Relaxed surfaces of GdB2O4F (P21/c)

Miller indices refer to the conventional cell with roughly a = 4.7 Å, b = 7.3 Å, c = 9.2 Å, beta = 90.8°. A slab's termination, or an adsorbate's site, needn't be the most stable one. Unless it was free, the lattice is the bulk crystal's, which may come from another functional.

A (102) slab (32 B, 16 F, 16 Gd and 64 O atoms), relaxed in r2SCAN:
128
Lattice="7.3972 0 0 0 13.1515 0 0 0 27.5803" pbc="T T F"
F 4.596 4.9 7.742
F 6.499 11.476 7.742
O 1.183 5.574 7.87
O 2.516 12.15 7.87
B 3.004 0.116 8.443
Gd 6.697 4.215 8.446
B 0.695 6.691 8.443
Gd 4.399 10.79 8.446
O 4.409 0.136 8.461
O 0.813 2.747 8.542
O 6.686 6.711 8.461
O 2.886 9.322 8.542
O 5.187 2.346 8.755
O 5.909 8.922 8.755
B 5.404 0.983 8.911
B 5.692 7.558 8.911
O 2.172 0.88 9.203
O 1.527 7.456 9.203
Gd 3.023 5.456 9.299
Gd 0.676 12.031 9.299
B 1.751 2.291 9.444
B 1.948 8.867 9.444
O 6.48 0.5 9.539
O 2.996 3.157 9.522
O 4.615 7.076 9.539
O 0.702 9.733 9.522
B 4.354 2.921 9.811
B 6.742 9.497 9.811
O 4.988 4.116 10.315
F 0.633 4.65 10.347
O 6.108 10.692 10.315
F 3.066 11.225 10.347
F 4.42 1.804 10.891
O 1.219 2.329 10.91
F 6.676 8.38 10.891
O 2.48 8.904 10.91
B 0.661 3.6 11.424
B 3.037 10.176 11.424
O 2.844 5.983 11.601
O 0.854 12.559 11.601
Gd 6.648 0.959 11.769
O 6.7 3.324 11.794
B 5.501 4.201 11.756
Gd 4.448 7.535 11.769
O 4.395 9.9 11.794
B 5.594 10.777 11.756
O 5.866 5.631 11.948
O 5.23 12.207 11.948
O 1.542 4.104 12.438
O 2.156 10.68 12.438
B 1.928 5.513 12.597
B 1.771 12.089 12.597
Gd 2.898 2.176 12.699
O 4.537 3.738 12.709
O 0.708 6.384 12.653
Gd 0.801 8.752 12.699
O 6.559 10.314 12.709
O 2.991 12.96 12.653
B 6.735 6.131 12.967
B 4.36 12.706 12.967
O 4.902 0.798 13.531
F 0.715 1.354 13.52
O 6.194 7.374 13.531
F 2.984 7.929 13.52
O 2.495 5.605 14.049
O 1.203 12.18 14.049
F 6.683 5.049 14.06
F 4.413 11.625 14.06
B 0.662 0.272 14.614
B 3.037 6.848 14.614
O 6.69 0.018 14.927
O 2.86 2.665 14.872
Gd 4.5 4.227 14.882
O 4.406 6.594 14.927
O 0.838 9.241 14.872
Gd 6.596 10.803 14.882
B 5.469 0.89 14.984
B 5.626 7.466 14.984
O 5.855 2.298 15.142
O 5.241 8.874 15.142
O 1.531 0.772 15.633
O 2.167 7.347 15.633
B 1.896 2.201 15.824
O 0.697 3.078 15.786
Gd 0.75 5.444 15.811
B 1.803 8.777 15.824
O 3.002 9.654 15.786
Gd 2.949 12.019 15.811
O 4.553 0.42 15.98
O 6.543 6.996 15.98
B 6.736 2.803 16.156
B 4.36 9.378 16.156
O 6.178 4.074 16.67
F 2.977 4.599 16.69
O 4.918 10.65 16.67
F 0.721 11.175 16.69
F 6.764 1.753 17.233
F 4.331 8.329 17.233
O 2.409 2.287 17.265
O 1.29 8.863 17.265
B 3.043 3.481 17.77
B 0.655 10.057 17.77
O 0.917 5.902 18.042
O 2.782 12.478 18.042
O 4.401 3.246 18.058
B 5.646 4.112 18.136
O 6.695 9.821 18.058
B 5.45 10.687 18.136
Gd 4.374 0.947 18.282
Gd 6.722 7.523 18.282
O 5.226 5.523 18.377
O 5.87 12.099 18.377
B 1.993 5.42 18.669
B 1.705 11.996 18.669
O 2.21 4.057 18.825
O 1.488 10.632 18.825
O 6.585 3.656 19.038
O 4.511 10.232 19.038
Gd 0.7 2.188 19.135
O 2.988 6.267 19.119
B 4.394 6.287 19.137
Gd 2.999 8.764 19.135
O 0.711 12.843 19.119
B 6.702 12.863 19.137
O 6.215 0.829 19.71
O 4.881 7.404 19.71
F 2.8 1.503 19.838
F 0.898 8.078 19.838

A (111) slab (24 B, 12 F, 12 Gd and 48 O atoms), relaxed in r2SCAN:
96
Lattice="8.7127 0 0 2.5741 10.0144 0 0 0 25.9068" pbc="T T F"
F 1.878 3.29 7.681
O 4.023 0.999 7.943
F 6.71 4.703 8.043
O 4.242 6.963 8.316
Gd 9.095 4.667 8.488
O 9.362 8.437 8.574
B 3.678 5.759 8.661
O 4.444 4.612 8.836
O 2.328 5.711 8.834
O 6.771 0.713 8.895
B 10.07 9.505 8.943
B 6.958 2.044 9.037
O 8.226 2.557 8.982
Gd 7.245 9.433 9.086
Gd 3.367 2.423 9.232
B 5.838 4.38 9.171
B 5.035 7.665 9.191
O 5.903 2.87 9.352
O 4.866 9.018 9.414
O 6.328 7.237 9.496
O 2.503 9.307 9.642
O 1.402 1.218 9.821
O 8.395 6.131 9.976
B 9.187 2.23 10.088
B 3.825 9.794 10.144
O 1.064 3.511 10.411
O 6.321 4.97 10.377
B 7.036 6.285 10.409
Gd 10.355 7.21 10.47
O 4.225 0.816 10.751
F 3.924 6.901 10.779
F 8.549 8.568 11.136
F 8.27 1.765 11.203
F 3.971 3.282 11.645
O 3.887 9.554 11.55
O 6.945 6.85 11.827
B 1.077 4.013 11.875
O 1.755 5.311 11.908
Gd 6.392 3.177 12.001
B 4.353 0.551 12.135
B 7.678 8.082 12.254
O 8.423 4.113 12.368
O 6.739 9.129 12.5
O 5.723 1.038 12.578
O 1.798 2.99 12.618
Gd 4.748 7.811 12.671
B 3.191 2.776 12.847
O 2.177 7.403 12.906
O 3.372 1.325 13.003
B 2.358 5.952 13.06
Gd 0.8 0.919 13.238
O 3.751 5.738 13.289
O 8.538 7.689 13.328
O 10.096 9.613 13.41
O 5.838 4.615 13.54
B 6.582 0.646 13.653
B 9.907 8.176 13.772
Gd 7.869 5.552 13.906
O 3.794 3.418 14
B 4.472 4.715 14.033
O 7.313 1.878 14.082
F 1.577 5.445 14.262
O 4.236 9.191 14.36
F 5.99 6.963 14.706
F 5.709 0.16 14.771
F 1.623 1.832 15.128
O 10.033 7.91 15.157
Gd 3.903 1.519 15.438
B 7.221 2.443 15.5
O 7.937 3.759 15.532
O 4.483 5.218 15.497
B 5.072 6.499 15.82
B 4.296 8.949 15.767
O 5.862 2.598 15.932
O 4.144 7.51 16.087
O 5.613 9.438 16.273
O 7.929 1.492 16.414
O 3.251 9.725 16.494
O 8.355 5.859 16.557
B 0.508 1.063 16.721
B 8.42 4.348 16.738
Gd 2.179 6.305 16.676
Gd 9.586 9.308 16.82
O 6.033 6.171 16.927
B 7.3 6.684 16.871
O 7.486 8.016 17.012
B 6.762 9.239 16.967
O 3.217 3.018 17.075
O 1.101 4.116 17.073
B 1.867 2.969 17.247
O 4.897 0.291 17.335
Gd 5.162 4.062 17.42
O 1.303 1.764 17.593
F 7.548 4.026 17.866
O 10.235 7.729 17.965
F 3.668 5.438 18.228

A (101) slab (24 B, 12 F, 12 Gd and 48 O atoms), relaxed in r2SCAN:
96
Lattice="7.3972 0 0 0 10.3399 0 0 0 27.9037" pbc="T T F"
O 6.895 1.94 7.611
Gd 0.809 0.58 8.271
O 5.754 7.818 8.478
F 4.369 3.647 8.613
O 1.173 4.295 8.557
B 0.645 5.489 8.74
O 6.66 5.615 8.696
O 0.678 8.562 8.702
B 5.628 6.533 8.945
F 3.029 10.29 9.059
B 6.65 8.619 9.175
Gd 6.502 3.159 9.254
O 1.542 6.446 9.254
B 1.576 7.798 9.408
O 6.362 9.946 9.448
O 4.579 6.171 9.702
O 0.905 1.789 10.02
Gd 2.968 4.52 10.079
O 2.452 8.322 10.323
B 3.057 9.758 10.399
O 5.269 1.459 10.457
F 6.768 7.832 10.613
B 5.626 0.06 10.688
O 3.032 2.378 10.921
O 4.392 9.542 10.854
B 1.789 1.576 11.116
F 0.627 4.105 11.166
O 2.146 0.134 11.265
B 4.418 2.251 11.27
O 4.94 3.617 11.374
Gd 4.481 7.33 11.674
O 6.486 10.218 11.842
O 2.83 5.863 12.005
Gd 0.765 8.813 12.316
O 1.19 2.08 12.425
B 0.647 3.475 12.501
O 5.837 5.581 12.474
F 4.432 1.573 12.654
B 5.489 4.133 12.672
O 0.686 6.508 12.889
O 6.702 3.348 12.989
B 1.911 5.668 13.088
F 3 8.258 13.235
O 1.558 4.259 13.31
B 6.721 6.358 13.289
O 6.18 7.721 13.455
Gd 6.564 1.106 13.702
O 4.533 3.97 13.746
Gd 2.866 2.474 14.202
O 0.834 9.95 14.157
O 2.482 6.199 14.449
B 3.022 7.562 14.615
O 5.256 9.661 14.593
F 6.699 5.662 14.669
B 5.61 8.252 14.815
O 3.003 0.232 14.914
O 4.384 7.412 15.015
F 0.734 2.008 15.249
B 1.79 9.787 15.231
B 4.346 0.105 15.402
O 2.138 8.339 15.429
O 4.888 1.5 15.478
Gd 4.464 5.107 15.588
O 6.529 8.058 15.898
O 2.787 3.703 16.062
Gd 0.783 6.59 16.231
O 1.241 10.303 16.53
B 0.719 1.329 16.633
O 5.845 3.446 16.639
F 4.326 9.815 16.737
B 5.487 2.004 16.788
O 6.73 1.203 16.982
O 0.694 4.378 17.049
B 1.927 3.52 17.216
F 3.071 6.088 17.291
O 1.57 2.122 17.446
B 6.755 4.162 17.504
O 6.151 5.599 17.581
Gd 6.667 9.4 17.826
O 4.603 1.791 17.884
O 0.882 7.75 18.201
O 2.664 3.974 18.455
B 5.275 6.122 18.496
Gd 2.804 0.421 18.651
B 2.952 5.301 18.729
O 5.241 7.475 18.651
F 6.727 3.63 18.844
B 1.93 7.387 18.959
O 4.377 5.358 19.202
O 2.962 8.305 19.21
B 4.344 8.431 19.164
O 4.872 9.626 19.347
F 0.67 10.274 19.291
O 2.056 6.103 19.426
Gd 4.508 3 19.632
O 3.195 1.64 20.292
